Relaxed structures: In0.4375Al0.5625P/In0.4375Ga0.5625P on AlAs(001)

Each layer is strained to the substrate's lattice, and an alloy is one quasirandom cell.

Bulk In0.4375Ga0.5625P, strained in its (001) plane (9 Ga, 7 In and 16 P atoms), relaxed in r2SCAN+rVV10:
32
Lattice="8.0115 0 0 0 8.0115 0 0 0 11.1887" pbc="T T T"
In 7.978 7.972 0.75
Ga 4.044 4.036 0.762
In 7.974 4.043 0.75
Ga 4.046 7.972 0.77
P 2.108 4.113 2.099
P 2.098 7.903 2.124
P 5.918 -0.001 2.236
P 5.901 4.004 2.213
In 2.051 2.018 3.523
Ga 5.953 2.018 3.539
Ga 2.057 5.992 3.509
Ga 5.961 5.992 3.523
P 0.002 5.921 4.759
P 7.902 2.101 4.87
P 4.008 6.007 4.891
P 4.111 1.999 5.003
Ga 4.032 4.039 6.242
Ga 7.969 4.048 6.223
Ga 4.043 7.974 6.249
In 7.975 7.981 6.241
P 2.005 4.008 7.487
P 2.113 0.002 7.575
P 5.988 4.116 7.604
P 5.897 7.907 7.692
In 2.069 2.027 9.064
In 5.952 2.025 9.068
In 2.06 5.987 9.061
Ga 5.953 5.992 9.063
P 7.905 6.007 10.369
P 0.006 2.002 10.487
P 4.116 5.992 10.577
P 4.011 2.009 10.696

A superlattice of the two layers (14 Al, 14 Ga, 20 In and 48 P atoms), relaxed in r2SCAN:
96
Lattice="8.0115 0 0 0 8.0115 0 0 0 33.6219" pbc="T T T"
Al 4.037 4.032 0.74
In 7.973 4.039 0.715
In 7.975 7.975 0.729
Al 4.039 7.98 0.78
P 2.102 4.098 2.086
P 2.089 7.917 2.127
P 5.899 4.018 2.198
P 5.919 7.998 2.239
In 2.049 2.019 3.542
Al 5.964 2.02 3.524
Al 2.047 5.989 3.505
Al 5.966 5.99 3.534
P 0.004 5.908 4.768
P 7.897 2.101 4.882
P 4.001 6.006 4.898
P 4.126 2.001 5.014
Al 7.977 4.04 6.246
Al 4.032 4.036 6.262
Al 4.036 7.977 6.265
In 7.973 7.976 6.259
P 2.006 4.006 7.507
P 2.109 0.001 7.603
P 5.996 4.119 7.621
P 5.892 7.902 7.718
In 2.06 2.029 9.098
In 5.958 2.028 9.096
In 2.058 5.983 9.1
Al 5.964 5.987 9.099
P 7.906 6.001 10.426
P 0.003 2.007 10.542
P 4.124 5.985 10.612
P 4.009 2.018 10.726
Al 4.038 4.033 12
In 7.972 4.041 12.02
Al 4.039 7.977 11.968
In 7.974 7.974 12.002
P 2.122 7.893 13.346
P 2.118 4.122 13.368
P 5.881 0.003 13.464
P 5.883 4 13.487
In 2.081 1.995 14.761
Al 5.933 1.995 14.8
Al 2.081 6.015 14.78
Al 5.944 6.014 14.77
P 8.008 6.015 15.948
P 7.921 1.996 16.061
P 4.029 6.019 16.201
P 4.099 1.992 16.312
In 7.978 4.043 17.534
In 7.98 7.974 17.545
Ga 4.039 4.037 17.567
Ga 4.04 7.977 17.608
P 2.103 4.095 18.907
P 2.087 7.923 18.947
P 5.907 4.021 19.013
P 5.927 8 19.052
Ga 5.956 2.024 20.345
Ga 2.053 5.991 20.315
In 2.044 2.021 20.36
Ga 5.963 5.993 20.351
P 0.005 5.923 21.585
P 7.894 2.102 21.698
P 4.004 6.009 21.711
P 4.116 2.002 21.822
Ga 7.969 4.05 23.05
Ga 4.033 4.041 23.07
Ga 4.042 7.976 23.078
In 7.976 7.982 23.075
P 2.004 4.009 24.318
P 2.113 0.004 24.414
P 5.99 4.119 24.436
P 5.897 7.907 24.53
In 2.067 2.033 25.905
In 5.957 2.031 25.908
In 2.056 5.985 25.902
Ga 5.956 5.99 25.905
P 7.903 6.002 27.225
P 0.008 2.007 27.342
P 4.116 5.984 27.415
P 4.012 2.021 27.533
Ga 4.045 4.038 28.813
In 7.975 4.043 28.813
Ga 4.046 7.974 28.778
In 7.977 7.972 28.796
P 2.12 7.895 30.145
P 2.115 4.119 30.168
P 5.893 0.001 30.259
P 5.896 4.001 30.282
In 2.076 1.994 31.558
Ga 5.924 1.994 31.6
Ga 2.087 6.014 31.575
Ga 5.942 6.013 31.571
P 8.009 6.014 32.76
P 7.916 1.994 32.863
P 4.028 6.017 33.009
P 4.092 1.99 33.114
